Relaxed structures from a DFT study of interstitial Si in Si3N4 (P63/m)

They can include metastable forms and reference structures, such as a clean host or a free molecule. Learned potentials proposed many of the starting structures, and made any amorphous part.

A periodic cell (N96Si73, charge +2), relaxed in HSE06:
169
Lattice="0 -13.1593 0 11.3963 -6.5797 0 -3.7988 6.5797 11.6104" pbc="T T T"
N 8.613 -15.333 0.733
Si 5.385 -14.679 0.725
Si 10.02 -14.314 0.727
N 5.207 -12.958 0.731
N 1.37 -11.181 0.724
N 8.97 -11.188 0.729
Si -0.217 -10.487 0.722
Si 7.386 -10.485 0.725
N 0.002 -8.773 0.731
N 4.819 -8.755 0.724
N 7.601 -8.771 0.73
Si 1.594 -8.105 0.72
Si 9.192 -8.095 0.725
Si 6.219 -7.742 0.713
N 1.416 -6.377 0.727
N 8.991 -6.372 0.73
N 5.158 -4.623 0.733
Si 3.582 -3.903 0.701
N 1.025 -2.184 0.726
N 3.793 -2.195 0.738
Si 2.414 -1.148 0.721
N 10.363 -17.562 2.176
Si 7.804 -15.827 2.178
N 6.208 -15.149 2.184
N 2.377 -13.351 2.171
N 10.007 -13.359 2.178
Si 5.181 -11.999 2.172
Si 2.205 -11.627 2.17
Si 9.799 -11.641 2.176
N 3.8 -10.966 2.181
N 6.577 -10.977 2.176
Si 4.021 -9.26 2.172
N 2.438 -8.543 2.182
N 10.037 -8.54 2.178
N 6.176 -6.798 2.184
Si 1.361 -5.427 2.159
Si 8.968 -5.426 2.177
Si 6.005 -5.087 2.155
N -0.002 -4.389 2.192
N 2.777 -4.404 2.177
N 7.57 -4.387 2.212
Si 0.216 -2.673 2.172
N 8.607 -15.307 3.625
Si 5.416 -14.64 3.629
Si 10.013 -14.302 3.625
N 5.227 -12.938 3.63
N 1.374 -11.177 3.625
N 8.963 -11.199 3.628
Si -0.217 -10.494 3.622
Si 7.384 -10.498 3.628
N -0.017 -8.776 3.626
N 4.84 -8.766 3.635
N 7.623 -8.784 3.633
Si 1.572 -8.157 3.623
Si 9.204 -8.094 3.625
Si 6.264 -7.763 3.618
N 1.457 -6.384 3.641
N 8.993 -6.374 3.629
Si 3.531 -3.77 3.575
N 1.051 -2.203 3.631
N 3.804 -2.128 3.636
Si 2.397 -1.106 3.626
N 5.06 -4.727 3.676
Si 3.821 -6.217 4.438
N 2.84 -4.535 5.038
Si 5.185 -12.006 5.086
Si 2.2 -11.628 5.083
N 3.8 -10.98 5.082
N 6.576 -10.977 5.084
Si 4.02 -9.283 5.085
N 2.413 -8.593 5.078
N -1.375 -6.773 5.08
N 6.189 -6.762 5.071
Si 1.259 -5.445 5.098
Si 9.01 -5.432 5.079
Si -1.62 -5.057 5.084
Si 6.103 -5.014 5.125
N -0.027 -4.361 5.077
N 7.643 -4.356 5.069
Si 0.206 -2.645 5.081
Si 7.827 -2.635 5.082
N 6.215 -1.994 5.076
N -1.363 -1.945 5.08
N 2.371 -0.193 5.084
N -1.004 2.17 5.079
N 8.613 -15.309 6.534
N 5.208 -12.96 6.531
N 1.375 -11.181 6.536
N 8.964 -11.189 6.536
Si -0.21 -10.49 6.535
Si 7.382 -10.485 6.537
N -0.006 -8.775 6.529
N 7.6 -8.767 6.522
N 4.81 -8.735 6.525
Si 1.585 -8.129 6.538
Si 9.191 -8.093 6.534
Si -1.373 -7.725 6.538
Si 6.226 -7.738 6.547
N 1.42 -6.386 6.523
N 8.994 -6.371 6.528
N 5.171 -4.636 6.524
N 1.037 -2.198 6.526
N 3.792 -2.201 6.501
Si 5.391 -1.517 6.532
Si 2.414 -1.145 6.532
Si 3.603 -3.897 6.56
Si 5.178 -12.007 7.986
N 3.801 -10.964 7.98
N 6.574 -10.981 7.982
Si 4.012 -9.251 7.989
N 2.427 -8.55 7.984
N -1.396 -6.78 7.985
N 6.189 -6.786 7.986
Si 1.376 -5.436 7.993
Si -1.592 -5.059 7.988
Si 6.014 -5.068 8.008
N 0.004 -4.393 7.971
N 2.786 -4.42 7.975
N 7.594 -4.383 7.97
Si 0.214 -2.678 7.984
Si 7.807 -2.666 7.985
N -1.366 -1.968 7.978
N 6.214 -1.981 7.979
N 2.393 -0.204 7.979
Si -2.421 1.154 7.983
Si 2.211 1.522 7.984
N -1.023 2.174 7.979
Si 7.384 -10.488 9.435
N -0.002 -8.774 9.436
N 4.816 -8.751 9.438
N 7.599 -8.774 9.431
Si 1.589 -8.105 9.439
Si -1.379 -7.732 9.435
Si 6.221 -7.737 9.443
N 1.412 -6.38 9.436
N -2.427 -4.609 9.433
N 5.167 -4.613 9.439
Si 3.585 -3.907 9.442
N 1.023 -2.181 9.43
N 3.797 -2.196 9.425
Si -2.206 -1.522 9.432
Si 5.387 -1.519 9.436
Si 2.418 -1.154 9.431
N -2.397 0.202 9.429
N 5.203 0.203 9.434
N 1.371 1.969 9.434
Si -0.213 2.672 9.428
N -2.782 4.408 9.432
Si 5.175 -12.007 10.885
N 3.795 -10.966 10.897
N 6.574 -10.986 10.885
Si 4.009 -9.252 10.888
N 2.421 -8.556 10.891
N -1.409 -6.783 10.885
N 6.192 -6.785 10.89
Si 1.377 -5.429 10.888
Si -1.593 -5.058 10.884
Si 6.006 -5.062 10.892
N -0.001 -4.39 10.884
N 2.777 -4.407 10.887
N 7.596 -4.388 10.887
Si 0.213 -2.677 10.881
Si 7.808 -2.673 10.883
N -1.368 -1.968 10.883
N 6.225 -1.967 10.886
N 2.389 -0.205 10.884
Si -2.425 1.15 10.878
Si 2.208 1.517 10.88
N -1.023 2.17 10.878

A periodic cell (N96Si73, charge +1, net moment 1 μB), relaxed in HSE06:
169
Lattice="0 -13.1593 0 11.3963 -6.5797 0 -3.7988 6.5797 11.6104" pbc="T T T"
N 8.619 -15.325 0.722
Si 5.39 -14.685 0.723
Si 10.021 -14.308 0.723
N 5.21 -12.963 0.722
N 1.376 -11.184 0.725
N 8.96 -11.191 0.722
Si -0.211 -10.49 0.724
Si 7.379 -10.486 0.723
N 0.002 -8.775 0.736
N 4.825 -8.767 0.728
N 7.596 -8.77 0.736
Si 1.586 -8.103 0.723
Si 9.188 -8.097 0.724
Si 6.222 -7.733 0.723
N 1.389 -6.376 0.728
N 8.996 -6.376 0.724
N 5.178 -4.596 0.728
Si 3.584 -3.904 0.723
N 1.021 -2.18 0.725
N 3.795 -2.196 0.735
Si 2.416 -1.153 0.724
N 10.386 -17.578 2.175
Si 7.818 -15.814 2.174
N 6.224 -15.135 2.177
N 2.376 -13.367 2.176
N 9.994 -13.361 2.177
Si 5.187 -12.025 2.174
Si 2.194 -11.65 2.176
Si 9.784 -11.641 2.174
N 3.795 -11 2.175
N 6.572 -10.983 2.177
Si 4.029 -9.316 2.158
N 2.429 -8.571 2.201
N 10.028 -8.535 2.176
N 6.207 -6.77 2.2
Si 1.313 -5.412 2.158
Si 8.99 -5.434 2.176
Si 6.051 -5.011 2.159
N -0.029 -4.368 2.175
N 2.757 -4.397 2.2
N 7.626 -4.372 2.175
Si 0.209 -2.656 2.176
Si 3.797 -6.585 2.903
N 8.605 -15.321 3.631
Si 5.401 -14.669 3.631
Si 10.001 -14.306 3.631
N 5.22 -12.953 3.631
N 1.372 -11.184 3.629
N 8.964 -11.205 3.631
Si -0.223 -10.506 3.632
Si 7.387 -10.504 3.631
N -0.031 -8.788 3.631
N 4.837 -8.76 3.606
N 7.624 -8.792 3.631
Si 1.544 -8.148 3.648
Si 9.207 -8.099 3.632
Si 6.283 -7.747 3.648
N 1.388 -6.39 3.606
N 8.998 -6.379 3.629
N 5.168 -4.587 3.607
Si 3.567 -3.845 3.648
N 1.023 -2.177 3.629
N 3.8 -2.161 3.631
Si 2.408 -1.136 3.633
Si 5.179 -12.007 5.082
Si 2.206 -11.634 5.083
N 3.801 -10.964 5.07
N 6.574 -10.98 5.081
Si 4.011 -9.256 5.083
N 2.417 -8.564 5.078
N -1.401 -6.784 5.082
N 6.206 -6.783 5.078
Si 1.373 -5.426 5.083
Si 8.971 -5.432 5.083
Si -1.593 -5.063 5.083
Si 6.009 -5.057 5.083
N 0 -4.39 5.071
N 2.77 -4.393 5.078
N 7.593 -4.385 5.071
Si 0.217 -2.674 5.083
Si 7.807 -2.67 5.083
N -1.365 -1.969 5.084
N 6.22 -1.975 5.082
N 2.386 -0.197 5.084
N -1.024 2.164 5.084
N 8.615 -15.333 6.531
N 5.204 -12.955 6.531
N 1.372 -11.185 6.532
N 8.97 -11.19 6.531
Si -0.215 -10.49 6.535
Si 7.386 -10.487 6.534
N -0.002 -8.775 6.53
N 7.598 -8.773 6.53
N 4.815 -8.744 6.525
Si 1.588 -8.104 6.538
Si 9.19 -8.101 6.535
Si -1.38 -7.734 6.534
Si 6.222 -7.731 6.538
N 1.414 -6.378 6.525
N 8.999 -6.378 6.532
N 5.164 -4.617 6.525
Si 3.583 -3.905 6.538
N 1.022 -2.176 6.532
N 3.797 -2.193 6.53
Si 5.387 -1.519 6.534
Si 2.419 -1.15 6.535
Si 5.177 -12.006 7.983
N 3.799 -10.964 7.979
N 6.577 -10.985 7.983
Si 4.011 -9.251 7.982
N 2.426 -8.55 7.983
N -1.407 -6.784 7.983
N 6.19 -6.782 7.983
Si 1.378 -5.429 7.982
Si -1.591 -5.061 7.983
Si 6.004 -5.059 7.982
N 0 -4.389 7.979
N 2.777 -4.407 7.983
N 7.594 -4.387 7.979
Si 0.213 -2.674 7.982
Si 7.808 -2.672 7.983
N -1.371 -1.971 7.985
N 6.223 -1.97 7.983
N 2.39 -0.201 7.985
Si -2.424 1.151 7.982
Si 2.208 1.522 7.982
N -1.022 2.171 7.985
Si 7.385 -10.488 9.434
N -0.002 -8.775 9.438
N 4.819 -8.751 9.432
N 7.599 -8.773 9.438
Si 1.589 -8.102 9.434
Si -1.38 -7.733 9.434
Si 6.221 -7.732 9.434
N 1.406 -6.379 9.432
N -2.426 -4.61 9.434
N 5.168 -4.609 9.432
Si 3.584 -3.906 9.434
N 1.019 -2.173 9.433
N 3.796 -2.192 9.438
Si -2.207 -1.521 9.434
Si 5.388 -1.519 9.434
Si 2.419 -1.151 9.434
N -2.393 0.202 9.433
N 5.203 0.204 9.434
N 1.37 1.97 9.433
Si -0.215 2.671 9.434
N -2.781 4.405 9.434
Si 5.177 -12.006 10.883
N 3.798 -10.965 10.887
N 6.578 -10.986 10.886
Si 4.012 -9.25 10.882
N 2.425 -8.554 10.884
N -1.408 -6.784 10.886
N 6.194 -6.782 10.884
Si 1.378 -5.431 10.882
Si -1.591 -5.061 10.883
Si 6.003 -5.059 10.882
N 0 -4.388 10.887
N 2.775 -4.404 10.884
N 7.595 -4.387 10.887
Si 0.214 -2.676 10.878
Si 7.807 -2.673 10.883
N -1.367 -1.964 10.892
N 6.223 -1.969 10.886
N 2.382 -0.202 10.892
Si -2.426 1.151 10.878
Si 2.208 1.524 10.879
N -1.018 2.165 10.891

A periodic cell (N96Si73), relaxed in HSE06:
169
Lattice="0 -13.1593 0 11.3963 -6.5797 0 -3.7988 6.5797 11.6104" pbc="T T T"
N 1.241 -6.392 0.624
N 8.625 -15.341 0.724
Si 5.402 -14.664 0.722
Si 10.022 -14.307 0.722
N 5.221 -12.945 0.724
N 1.376 -11.176 0.728
N 8.984 -11.19 0.726
Si -0.22 -10.497 0.726
Si 7.4 -10.493 0.726
N -0.001 -8.788 0.741
N 4.818 -8.754 0.746
N 7.604 -8.777 0.729
Si 1.567 -8.078 0.698
Si 9.201 -8.111 0.731
Si 6.233 -7.732 0.733
N 9.003 -6.386 0.724
N 5.148 -4.598 0.734
Si 3.57 -3.853 0.723
N 1.012 -2.159 0.708
N 3.811 -2.151 0.695
Si 2.411 -1.144 0.717
Si 1.505 -5.471 2.094
N 10.374 -17.587 2.175
Si 7.81 -15.833 2.172
N 6.231 -15.117 2.175
N 2.37 -13.367 2.176
N 9.976 -13.373 2.178
Si 5.196 -12.015 2.177
Si 2.192 -11.657 2.176
Si 9.845 -11.641 2.172
N 3.787 -11.002 2.17
N 6.587 -10.989 2.172
Si 4.06 -9.325 2.193
N 10.046 -8.576 2.174
N 2.467 -8.477 2.218
N 6.217 -6.778 2.183
Si 8.967 -5.441 2.173
Si 6.003 -5.039 2.177
N 0.051 -4.431 2.166
N 7.598 -4.387 2.171
N 2.678 -4.128 2.18
Si 0.25 -2.717 2.172
Si 3.373 -6.675 2.817
N 8.607 -15.342 3.629
Si 5.408 -14.663 3.633
Si 9.993 -14.313 3.624
N 5.231 -12.945 3.629
N 1.375 -11.177 3.629
N 8.984 -11.189 3.62
Si -0.23 -10.517 3.63
Si 7.393 -10.488 3.628
N 4.91 -8.91 3.64
N -0.033 -8.8 3.632
N 7.611 -8.775 3.628
Si 9.206 -8.114 3.62
Si 6.221 -7.746 3.633
N 9.01 -6.388 3.622
N 5.179 -4.528 3.618
Si 3.574 -3.821 3.626
N 1.012 -2.162 3.638
Si 2.403 -1.138 3.635
Si 1.541 -8.175 3.711
N 1.419 -6.416 3.653
N 3.811 -2.13 3.658
Si 5.192 -12.013 5.084
Si 2.204 -11.638 5.091
N 3.801 -10.991 5.09
N 6.597 -11.002 5.084
Si 4.029 -9.289 5.09
N 2.413 -8.628 5.119
N -1.404 -6.787 5.075
N 6.178 -6.785 5.072
Si 1.384 -5.424 5.1
Si 8.966 -5.44 5.071
Si -1.59 -5.06 5.074
Si 5.991 -5.055 5.067
N 0.005 -4.396 5.081
N 2.773 -4.385 5.07
N 7.59 -4.396 5.072
Si 0.215 -2.675 5.082
Si 7.806 -2.682 5.081
N -1.37 -1.979 5.083
N 6.232 -1.963 5.086
N 2.37 -0.198 5.088
N -1.026 2.159 5.083
N 8.618 -15.336 6.527
N 5.208 -12.958 6.534
N 1.364 -11.192 6.539
N 8.976 -11.188 6.53
Si -0.218 -10.488 6.532
Si 7.39 -10.49 6.533
N -0.002 -8.772 6.53
N 4.818 -8.76 6.535
N 7.594 -8.774 6.531
Si 9.187 -8.106 6.527
Si -1.382 -7.732 6.529
Si 6.215 -7.731 6.528
N 1.429 -6.38 6.544
N 8.999 -6.383 6.52
N 5.163 -4.61 6.524
Si 3.582 -3.902 6.53
N 1.019 -2.177 6.537
N 3.796 -2.189 6.535
Si 5.388 -1.52 6.533
Si 2.415 -1.151 6.536
Si 1.592 -8.11 6.555
Si 5.175 -12.007 7.983
N 3.794 -10.969 7.984
N 6.579 -10.988 7.983
Si 4.011 -9.258 7.987
N 2.427 -8.553 8
N -1.405 -6.78 7.977
N 6.181 -6.784 7.978
Si 1.383 -5.427 7.992
Si -1.588 -5.056 7.981
Si 6.001 -5.058 7.975
N 0.003 -4.388 7.988
N 2.776 -4.4 7.982
N 7.593 -4.385 7.965
Si 0.212 -2.673 7.987
Si 7.807 -2.672 7.979
N -1.373 -1.973 7.981
N 6.222 -1.97 7.983
N 2.385 -0.203 7.988
Si -2.426 1.154 7.961
Si 2.201 1.52 7.989
N -1.027 2.178 7.98
Si 7.382 -10.485 9.434
N -0.003 -8.771 9.431
N 4.823 -8.766 9.433
N 7.596 -8.769 9.44
Si 1.59 -8.1 9.445
Si -1.379 -7.726 9.43
Si 6.213 -7.731 9.43
N 1.408 -6.375 9.442
N -2.425 -4.601 9.432
N 5.164 -4.609 9.425
Si 3.586 -3.902 9.432
N 1.017 -2.17 9.44
N 3.794 -2.188 9.435
Si -2.21 -1.514 9.427
Si 5.385 -1.518 9.432
Si 2.417 -1.149 9.439
N -2.395 0.208 9.402
N 5.199 0.205 9.432
N 1.362 1.968 9.44
Si -0.223 2.673 9.436
N -2.782 4.417 9.424
N 7.579 -4.364 10.845
Si -2.456 1.166 10.842
Si 5.17 -12.013 10.886
N 3.789 -10.972 10.891
N 6.575 -10.993 10.884
Si 4.015 -9.258 10.886
N 2.436 -8.546 10.888
N -1.414 -6.771 10.878
N 6.163 -6.785 10.876
Si 1.384 -5.42 10.887
Si -1.589 -5.051 10.882
Si 6.001 -5.058 10.877
N 0.003 -4.38 10.891
N 2.784 -4.401 10.885
Si 0.213 -2.667 10.891
Si 7.803 -2.658 10.874
N -1.369 -1.963 10.885
N 6.22 -1.961 10.879
N 2.381 -0.204 10.895
Si 2.192 1.522 10.895
N -1.036 2.179 10.888

A periodic cell (N96Si73, charge +2), relaxed in DD-r2SCAN (24.8% exact exchange):
169
Lattice="0 -13.1054 0 11.3496 -6.5527 0 -3.7832 6.5527 11.5686" pbc="T T T"
N 8.576 -15.274 0.731
Si 5.361 -14.619 0.722
Si 9.977 -14.259 0.725
N 5.185 -12.905 0.728
N 1.367 -11.138 0.721
N 8.935 -11.145 0.726
Si -0.213 -10.445 0.72
Si 7.358 -10.445 0.722
N 0.003 -8.738 0.729
N 4.797 -8.724 0.722
N 7.57 -8.737 0.728
Si 1.587 -8.071 0.719
Si 9.153 -8.061 0.722
Si 6.191 -7.715 0.711
N 1.41 -6.35 0.725
N 8.954 -6.346 0.728
N 5.139 -4.608 0.732
Si 3.57 -3.891 0.699
N 1.019 -2.178 0.723
N 3.777 -2.189 0.736
Si 2.402 -1.148 0.719
Si 5.984 -5.071 2.146
N 10.323 -17.49 2.168
Si 7.77 -15.763 2.17
N 6.18 -15.088 2.177
N 2.366 -13.301 2.163
N 9.964 -13.308 2.169
Si 5.162 -11.95 2.164
Si 2.197 -11.583 2.162
Si 9.759 -11.597 2.168
N 3.784 -10.924 2.172
N 6.553 -10.934 2.168
Si 4.003 -9.225 2.165
N 2.427 -8.507 2.176
N 9.994 -8.505 2.171
N 6.148 -6.775 2.178
Si 1.352 -5.406 2.152
Si 8.935 -5.404 2.17
N -0.004 -4.371 2.182
N 2.767 -4.389 2.172
N 7.54 -4.371 2.205
Si 0.212 -2.663 2.164
N 8.571 -15.247 3.612
Si 5.395 -14.578 3.616
Si 9.972 -14.247 3.612
N 5.206 -12.884 3.617
N 8.93 -11.155 3.615
N 1.37 -11.135 3.612
Si -0.213 -10.453 3.609
Si 7.356 -10.457 3.616
N -0.016 -8.742 3.613
N 4.825 -8.745 3.622
N 7.593 -8.75 3.621
Si 1.565 -8.12 3.611
Si 9.167 -8.06 3.612
Si 6.236 -7.74 3.605
N 1.43 -6.358 3.625
N 8.957 -6.347 3.617
Si 3.516 -3.748 3.56
N 1.045 -2.197 3.618
N 3.788 -2.116 3.623
Si 2.383 -1.103 3.613
N 5.041 -4.708 3.666
Si 3.824 -6.165 4.387
N 2.837 -4.523 5.014
Si 5.166 -11.956 5.068
Si 2.192 -11.584 5.065
N 3.784 -10.938 5.065
N 6.553 -10.935 5.066
Si 4 -9.247 5.065
N 2.4 -8.562 5.059
N -1.372 -6.749 5.062
N 6.16 -6.737 5.052
Si 1.255 -5.427 5.078
Si 8.978 -5.41 5.061
Si -1.612 -5.04 5.066
Si 6.086 -4.996 5.112
N -0.025 -4.345 5.06
N 7.615 -4.339 5.051
Si 0.203 -2.637 5.064
Si 7.794 -2.623 5.064
N 6.188 -1.986 5.058
N -1.359 -1.938 5.062
N 2.361 -0.197 5.066
N -0.997 2.16 5.061
N 8.577 -15.249 6.511
N 5.186 -12.908 6.507
N 1.371 -11.139 6.513
N 8.931 -11.144 6.512
Si -0.206 -10.448 6.512
Si 7.355 -10.444 6.513
N -0.005 -8.741 6.507
N 4.788 -8.703 6.501
N 7.568 -8.733 6.498
Si 1.578 -8.095 6.513
Si 9.153 -8.059 6.511
Si -1.369 -7.697 6.515
Si 6.197 -7.711 6.524
N 1.412 -6.36 6.499
N 8.958 -6.344 6.505
N 5.156 -4.616 6.502
Si 3.593 -3.885 6.537
N 1.031 -2.192 6.503
N 3.777 -2.196 6.476
Si 5.368 -1.511 6.509
Si 2.402 -1.145 6.508
N 0.004 -4.377 7.943
N 2.778 -4.404 7.944
N 7.564 -4.367 7.942
N -1.363 -1.96 7.949
Si 5.159 -11.958 7.957
N 3.786 -10.922 7.952
N 6.549 -10.937 7.953
Si 3.992 -9.215 7.96
N 2.415 -8.516 7.955
N -1.391 -6.756 7.956
N 6.163 -6.762 7.957
Si 1.371 -5.414 7.963
Si 5.992 -5.051 7.981
Si -1.585 -5.043 7.959
Si 0.211 -2.669 7.955
Si 7.773 -2.656 7.956
N 6.187 -1.974 7.95
N 2.383 -0.209 7.951
Si -2.408 1.149 7.955
Si 2.203 1.511 7.956
N -1.016 2.164 7.951
Si 7.357 -10.448 9.401
N -0.002 -8.74 9.402
N 4.794 -8.719 9.403
N 7.568 -8.74 9.397
Si 1.582 -8.071 9.404
Si -1.375 -7.704 9.401
Si 6.193 -7.71 9.409
N 1.406 -6.353 9.401
N -2.415 -4.592 9.4
N 5.149 -4.597 9.405
Si 3.573 -3.894 9.408
N 1.017 -2.175 9.397
N 3.781 -2.189 9.39
Si -2.198 -1.515 9.398
Si 5.364 -1.513 9.402
Si 2.407 -1.154 9.397
N -2.387 0.202 9.396
N 5.182 0.202 9.4
N 1.367 1.957 9.4
Si -0.21 2.659 9.394
N -2.773 4.387 9.398
Si 5.156 -11.957 10.846
N 6.549 -10.941 10.845
Si 3.99 -9.216 10.849
N -1.403 -6.759 10.846
Si 1.373 -5.407 10.848
Si -1.586 -5.042 10.845
N -0.001 -4.374 10.845
N 2.768 -4.389 10.847
N 7.565 -4.372 10.847
Si 0.209 -2.668 10.842
Si 7.773 -2.663 10.844
N -1.365 -1.96 10.844
N 6.197 -1.96 10.847
N 2.379 -0.209 10.845
Si -2.413 1.145 10.838
Si 2.2 1.506 10.841
N -1.017 2.16 10.839
N 3.779 -10.924 10.858
N 2.409 -8.522 10.851
N 6.166 -6.761 10.85
Si 5.982 -5.046 10.853

A periodic cell (N96Si73, charge +1, net moment 1 μB), relaxed in DD-r2SCAN (24.8% exact exchange):
169
Lattice="0 -13.1054 0 11.3496 -6.5527 0 -3.7832 6.5527 11.5686" pbc="T T T"
N 8.582 -15.263 0.719
Si 5.367 -14.622 0.72
Si 9.978 -14.251 0.72
N 5.189 -12.907 0.719
N 1.372 -11.14 0.722
N 8.926 -11.147 0.719
Si -0.207 -10.447 0.721
Si 7.352 -10.443 0.72
N 0.002 -8.738 0.733
N 4.804 -8.733 0.726
N 7.565 -8.734 0.733
Si 1.579 -8.067 0.721
Si 9.15 -8.061 0.721
Si 6.196 -7.704 0.721
N 1.383 -6.347 0.727
N 8.96 -6.347 0.722
N 5.16 -4.578 0.727
Si 3.573 -3.887 0.721
N 1.015 -2.171 0.722
N 3.78 -2.186 0.732
Si 2.405 -1.15 0.721
N 10.346 -17.505 2.167
Si 7.784 -15.748 2.166
N 6.197 -15.071 2.169
N 2.366 -13.314 2.168
N 9.952 -13.308 2.169
Si 5.168 -11.974 2.166
Si 2.186 -11.606 2.168
Si 9.745 -11.595 2.166
N 3.78 -10.956 2.167
N 6.548 -10.937 2.169
Si 4.01 -9.28 2.15
N 2.416 -8.537 2.193
N 9.985 -8.498 2.168
N 6.185 -6.744 2.193
Si 1.308 -5.386 2.151
Si 8.956 -5.409 2.168
Si 6.03 -4.993 2.151
N 2.747 -4.375 2.192
N 7.597 -4.353 2.167
N -0.03 -4.349 2.167
Si 0.205 -2.644 2.168
Si 3.781 -6.559 2.893
N 8.568 -15.259 3.618
Si 5.379 -14.606 3.618
Si 9.958 -14.249 3.618
N 5.199 -12.897 3.618
N 8.93 -11.161 3.618
N 1.368 -11.14 3.616
Si -0.219 -10.464 3.619
Si 7.36 -10.462 3.617
N -0.032 -8.753 3.618
N 7.595 -8.757 3.618
N 4.817 -8.728 3.592
Si 1.534 -8.113 3.635
Si 9.17 -8.063 3.619
Si 6.258 -7.719 3.634
N 1.38 -6.361 3.592
N 8.962 -6.35 3.616
N 5.151 -4.566 3.593
Si 3.556 -3.827 3.634
N 1.017 -2.168 3.616
N 3.785 -2.15 3.618
Si 2.397 -1.132 3.62
Si 5.16 -11.956 5.064
Si 2.198 -11.589 5.065
N 3.785 -10.919 5.052
N 6.55 -10.934 5.063
Si 3.992 -9.218 5.064
N 2.405 -8.528 5.059
N -1.395 -6.759 5.063
N 6.182 -6.758 5.059
Si 1.369 -5.401 5.064
Si 8.936 -5.407 5.065
Si -1.585 -5.045 5.064
Si 5.986 -5.038 5.064
N 0 -4.372 5.053
N 2.761 -4.373 5.058
N 7.563 -4.367 5.053
Si 0.213 -2.662 5.065
Si 7.772 -2.658 5.064
N -1.361 -1.959 5.066
N 6.193 -1.965 5.064
N 2.376 -0.198 5.066
N -1.017 2.157 5.066
N 8.578 -15.271 6.507
N 5.183 -12.899 6.507
N 1.369 -11.141 6.509
N 8.935 -11.146 6.507
Si -0.212 -10.447 6.512
Si 7.359 -10.444 6.51
N -0.001 -8.738 6.506
N 4.793 -8.71 6.501
N 7.567 -8.737 6.506
Si 1.581 -8.068 6.514
Si 9.152 -8.065 6.512
Si -1.376 -7.704 6.51
Si 6.195 -7.701 6.514
N 1.409 -6.35 6.501
N 8.963 -6.35 6.509
N 5.145 -4.599 6.501
Si 3.571 -3.889 6.514
N 1.016 -2.168 6.509
N 3.781 -2.184 6.506
Si 5.365 -1.51 6.51
Si 2.407 -1.147 6.512
N 3.784 -10.919 7.95
N 0.001 -4.371 7.95
Si 5.158 -11.955 7.954
N 6.553 -10.938 7.954
Si 3.992 -9.212 7.953
N 2.415 -8.514 7.954
N -1.4 -6.759 7.954
N 6.165 -6.757 7.954
Si 1.374 -5.405 7.953
Si -1.583 -5.043 7.954
Si 5.981 -5.041 7.953
N 2.768 -4.388 7.954
N 7.563 -4.369 7.95
Si 0.21 -2.663 7.954
Si 7.773 -2.661 7.954
N -1.367 -1.962 7.956
N 6.195 -1.961 7.954
N 2.381 -0.203 7.956
Si -2.412 1.149 7.954
Si 2.2 1.514 7.954
N -1.016 2.164 7.956
Si 7.358 -10.445 9.4
N -0.002 -8.739 9.404
N 4.798 -8.717 9.397
N 7.568 -8.737 9.404
Si 1.582 -8.067 9.4
Si -1.376 -7.703 9.4
Si 6.194 -7.702 9.4
N 1.401 -6.35 9.397
N -2.414 -4.592 9.4
N 5.149 -4.591 9.397
Si 3.572 -3.89 9.4
N 1.013 -2.165 9.4
N 3.781 -2.182 9.404
Si -2.199 -1.512 9.401
Si 5.365 -1.51 9.4
Si 2.407 -1.148 9.401
N -2.383 0.204 9.4
N 5.182 0.206 9.4
N 1.367 1.961 9.4
Si -0.211 2.659 9.401
N -2.771 4.386 9.4
Si 5.157 -11.954 10.843
N 3.783 -10.92 10.847
N 6.553 -10.94 10.847
Si 3.993 -9.212 10.842
N 2.413 -8.518 10.845
N -1.402 -6.759 10.847
N 6.169 -6.756 10.845
Si 1.374 -5.406 10.842
Si -1.583 -5.043 10.843
Si 5.98 -5.041 10.842
N 0 -4.369 10.847
N 2.765 -4.385 10.845
N 7.564 -4.369 10.847
Si 0.211 -2.664 10.84
Si 7.773 -2.661 10.843
N 6.196 -1.96 10.847
Si -2.414 1.149 10.84
Si 2.2 1.515 10.84
N -1.364 -1.954 10.853
N 2.373 -0.203 10.853
N -1.011 2.157 10.853
